Relaxed structures from a DFT study of TaCl5 adsorbed on bare MgO(100)

They can include metastable forms and reference structures, such as a clean host or a free molecule. Learned potentials proposed many of the starting structures, and made any amorphous part.

A slab (Cl5Mg48O48Ta), relaxed in r2SCAN+rVV10 with the first 32 atoms held:
102
Lattice="11.8655 0 0 0 11.8655 0 0 0 25" pbc="T T F"
O 1.464 1.476 5
O 4.431 1.476 5
O 7.397 1.476 5
O 10.364 1.476 5
Mg 2.948 2.96 5.04
Mg 5.915 2.96 5.04
Mg 8.881 2.96 5.04
Mg 11.847 2.96 5.04
O 1.464 4.442 5
O 4.431 4.442 5
O 7.397 4.442 5
O 10.364 4.442 5
Mg 2.948 5.926 5.04
Mg 5.915 5.926 5.04
Mg 8.881 5.926 5.04
Mg 11.847 5.926 5.04
O 1.464 7.408 5
O 4.431 7.408 5
O 7.397 7.408 5
O 10.364 7.408 5
Mg 2.948 8.892 5.04
Mg 5.915 8.892 5.04
Mg 8.881 8.892 5.04
Mg 11.847 8.892 5.04
O 1.464 10.375 5
O 4.431 10.375 5
O 7.397 10.375 5
O 10.364 10.375 5
Mg 2.948 11.859 5.04
Mg 5.915 11.859 5.04
Mg 8.881 11.859 5.04
Mg 11.847 11.859 5.04
Mg 10.364 10.375 7.018
Mg 1.472 1.483 7.12
Mg 4.431 1.48 7.117
Mg 7.39 1.484 7.12
Mg 10.364 1.47 7.146
O 2.952 2.963 7.108
O 5.91 2.963 7.109
O 8.88 2.956 7.114
O 11.847 2.956 7.114
Mg 1.468 4.443 7.117
Mg 4.431 4.443 7.111
Mg 7.394 4.443 7.117
Mg 10.364 4.442 7.114
O 2.952 5.922 7.108
O 5.91 5.922 7.109
O 8.88 5.928 7.114
O 11.847 5.928 7.114
Mg 1.472 7.401 7.12
Mg 4.431 7.405 7.117
Mg 7.39 7.402 7.12
Mg 10.364 7.414 7.146
O 2.945 8.892 7.114
O 5.917 8.892 7.114
Mg 1.459 10.375 7.146
Mg 4.431 10.375 7.114
Mg 7.403 10.375 7.146
O 2.945 11.859 7.114
O 5.917 11.859 7.114
O 8.909 8.921 7.169
O 11.818 8.921 7.169
O 8.909 11.83 7.169
O 11.818 11.83 7.169
O 1.498 1.51 9.201
O 4.431 1.476 9.228
O 7.364 1.51 9.201
O 10.364 1.466 9.217
Mg 2.955 2.966 9.196
Mg 5.907 2.966 9.197
Mg 8.877 2.975 9.202
Mg 11.851 2.975 9.202
O 1.465 4.442 9.229
O 4.431 4.443 9.228
O 7.397 4.442 9.229
O 10.364 4.442 9.228
Mg 2.955 5.918 9.197
Mg 5.907 5.919 9.197
Mg 8.877 5.91 9.202
Mg 11.851 5.91 9.203
O 1.498 7.375 9.201
O 4.431 7.409 9.229
O 7.364 7.375 9.201
O 10.364 7.419 9.216
Mg 2.963 8.888 9.202
Mg 5.898 8.888 9.202
O 1.454 10.375 9.216
O 4.431 10.375 9.228
O 7.408 10.376 9.216
Mg 2.964 11.862 9.202
Mg 5.899 11.862 9.202
Mg 0.082 0.093 9.311
Mg 8.78 0.093 9.311
Mg 0.082 8.791 9.312
Mg 8.78 8.792 9.312
O 10.363 10.375 9.951
Cl 0.193 0.189 11.905
Cl 8.678 0.198 11.905
Cl 0.179 8.683 11.906
Cl 8.677 8.689 11.907
Ta 10.364 10.375 11.885
Cl 10.363 10.386 14.223
